Relaxed surfaces of NiPtGe3 (P-3m1)

Miller indices refer to the conventional cell with roughly a = 3.9 Å, c = 12.2 Å. A slab's termination, or an adsorbate's site, needn't be the most stable one. Unless it was free, the lattice is the bulk crystal's, which may come from another functional.

A (0001) slab (6 Ge, 2 Ni and 2 Pt atoms), relaxed in r2SCAN:
10
Lattice="3.9331 0 0 -1.9665 3.4061 0 0 0 24.5938" pbc="T T F"
Ge 0 2.271 7.194
Pt 1.967 1.135 8.095
Ge 0 0 9.606
Ni 1.967 1.135 10.671
Ge 0 2.271 11.515
Ge 1.967 1.135 13.079
Ni 0 2.271 13.923
Ge 0 0 14.987
Pt 0 2.271 16.498
Ge 1.967 1.135 17.4

A (0001) slab with H added as an adsorbate (18 Ge, 1 H, 6 Ni and 6 Pt atoms), relaxed in r2SCAN with the first 21 atoms held:
31
Lattice="0 6.8123 0 -5.8996 3.4061 0 0 0 24.5938" pbc="T T F"
Ge -3.933 2.271 5.944
Ge 0 2.271 5.944
Ge -1.967 5.677 5.944
Pt -1.967 1.135 6.845
Pt -3.933 4.542 6.845
Pt 0 4.542 6.845
Ge 0 0 8.356
Ge -1.967 3.406 8.356
Ge -3.933 6.812 8.356
Ni -1.967 1.135 9.421
Ni -3.933 4.542 9.421
Ni 0 4.542 9.421
Ge -3.933 2.271 10.265
Ge 0 2.271 10.265
Ge -1.967 5.677 10.265
Ge -1.967 1.135 11.829
Ge -3.933 4.542 11.829
Ge 0 4.542 11.829
Ni -3.933 2.271 12.673
Ni 0 2.271 12.673
Ni -1.967 5.677 12.673
Ge -1.957 3.401 13.783
Ge -3.933 6.823 13.783
Ge -0.009 6.807 13.783
Pt -3.933 2.391 15.269
Pt -5.796 5.617 15.269
Pt -2.071 5.617 15.269
Ge -1.967 1.135 16.037
Ge 0 4.542 16.037
Ge -3.933 4.542 16.506
H -3.933 4.542 18.053

A (0001) slab with H added as an adsorbate (18 Ge, 1 H, 6 Ni and 6 Pt atoms), relaxed in r2SCAN with the first 21 atoms held:
31
Lattice="0 6.8123 0 -5.8996 3.4061 0 0 0 24.5938" pbc="T T F"
Ge -3.933 2.271 5.944
Ge 0 2.271 5.944
Ge -1.967 5.677 5.944
Pt -1.967 1.135 6.845
Pt -3.933 4.542 6.845
Pt 0 4.542 6.845
Ge 0 0 8.356
Ge -1.967 3.406 8.356
Ge -3.933 6.812 8.356
Ni -1.967 1.135 9.421
Ni -3.933 4.542 9.421
Ni 0 4.542 9.421
Ge -3.933 2.271 10.265
Ge 0 2.271 10.265
Ge -1.967 5.677 10.265
Ge -1.967 1.135 11.829
Ge -3.933 4.542 11.829
Ge 0 4.542 11.829
Ni -3.933 2.271 12.673
Ni 0 2.271 12.673
Ni -1.967 5.677 12.673
Ge 0 0.03 13.745
Ge -1.937 3.39 13.746
Ge -3.962 6.796 13.746
Pt -1.959 5.668 15.214
Pt -3.94 9.074 15.214
Pt 0 2.278 15.364
Ge -3.829 4.476 16.248
Ge -2.07 7.882 16.248
Ge 0 4.67 16.293
H 0 2.297 16.953

A (0001) slab (18 Ge, 6 Ni and 6 Pt atoms), relaxed in r2SCAN with the first 21 atoms held:
30
Lattice="0 6.8123 0 -5.8996 3.4061 0 0 0 24.5938" pbc="T T F"
Ge -3.933 2.271 5.944
Ge 0 2.271 5.944
Ge -1.967 5.677 5.944
Pt -1.967 1.135 6.845
Pt -3.933 4.542 6.845
Pt 0 4.542 6.845
Ge 0 0 8.356
Ge -1.967 3.406 8.356
Ge -3.933 6.812 8.356
Ni -1.967 1.135 9.421
Ni -3.933 4.542 9.421
Ni 0 4.542 9.421
Ge -3.933 2.271 10.265
Ge 0 2.271 10.265
Ge -1.967 5.677 10.265
Ge -1.967 1.135 11.829
Ge -3.933 4.542 11.829
Ge 0 4.542 11.829
Ni -3.933 2.271 12.673
Ni 0 2.271 12.673
Ni -1.967 5.677 12.673
Ge -1.965 3.405 13.752
Ge -3.933 6.814 13.752
Ge -0.001 6.812 13.752
Pt -3.933 2.271 15.259
Pt 0.001 2.27 15.259
Pt -1.967 5.677 15.259
Ge -1.967 1.135 16.16
Ge -3.933 4.542 16.155
Ge 0 4.542 16.16
